Relaxed surfaces of La4ON2 (R-3m)

Miller indices refer to the conventional cell with roughly a = 3.7 Å, c = 38.3 Å. A slab's termination, or an adsorbate's site, needn't be the most stable one. Unless it was free, the lattice is the bulk crystal's, which may come from another functional.

A (0001) slab (4 La, 2 N and 1 O atoms, net moment 1.6 μB), relaxed in r2SCAN+rVV10:
7
Lattice="3.6721 0 0 -1.8361 3.1802 0 0 0 24.5251" pbc="T T F"
La 0 0 7.836
N 0 2.12 9.259
La 1.836 1.06 10.711
O 0 0 12.263
La 0 2.12 13.814
N 1.836 1.06 15.266
La 0 0 16.689

A (1 0 -1 10) slab (20 La, 10 N and 5 O atoms, net moment 4.6 μB), relaxed in r2SCAN+rVV10:
35
Lattice="3.6721 0 0 0 16.5364 0 0 0 26.2173" pbc="T T F"
La 0 3.118 7.835
N 1.836 1.366 8.14
La 0 16.172 8.194
O 1.836 14.416 8.528
La 0 9.129 8.561
La 0 12.561 8.57
N 1.836 10.693 8.708
La 1.836 5.355 10.095
N 0 3.527 10.231
La 1.836 1.765 10.59
O 0 16.385 10.606
N 0 12.777 10.94
La 1.836 14.548 11.039
La 1.836 10.946 11.231
La 0 7.495 12.425
N 1.836 5.724 12.632
La 0 3.92 12.807
O 1.836 2.039 13.109
La 0 0.157 13.41
N 1.836 14.89 13.585
La 0 13.119 13.793
La 1.836 9.667 14.986
La 1.836 6.065 15.178
N 0 7.837 15.277
La 1.836 2.312 15.628
O 0 4.228 15.612
N 0 0.55 15.986
La 1.836 15.258 16.123
N 1.836 9.921 17.51
La 0 8.052 17.648
O 1.836 6.197 17.69
La 0 11.485 17.656
La 0 4.441 18.024
N 1.836 2.711 18.078
La 0 0.959 18.383

A (10-17) slab (16 La, 8 N and 4 O atoms, net moment 3.5 μB), relaxed in r2SCAN+rVV10:
28
Lattice="3.6721 0 0 -1.8361 14.7017 0 0 0 24.8823" pbc="T T F"
La 1.836 14.402 7.944
N 1.836 1.221 8.315
La 0 3.073 8.472
O 1.836 4.91 8.576
La 0 6.692 8.586
N 1.836 8.429 8.747
La 0 10.197 8.654
La 1.836 1.088 10.854
N 0 2.931 10.878
O 0 6.581 10.959
La 1.836 4.692 11.138
N 0 10.267 11.113
La 1.836 8.473 11.215
La 1.836 12.07 11.255
La 0 2.888 13.628
La 0 6.485 13.667
La 0 10.266 13.744
N 1.836 4.691 13.769
O 1.836 8.377 13.923
N 1.836 12.026 14.004
La 0 13.87 14.029
N 0 6.528 16.135
La 1.836 4.76 16.228
La 1.836 8.266 16.296
O 0 10.047 16.306
La 1.836 11.884 16.41
N 0 13.736 16.567
La 0 0.556 16.939
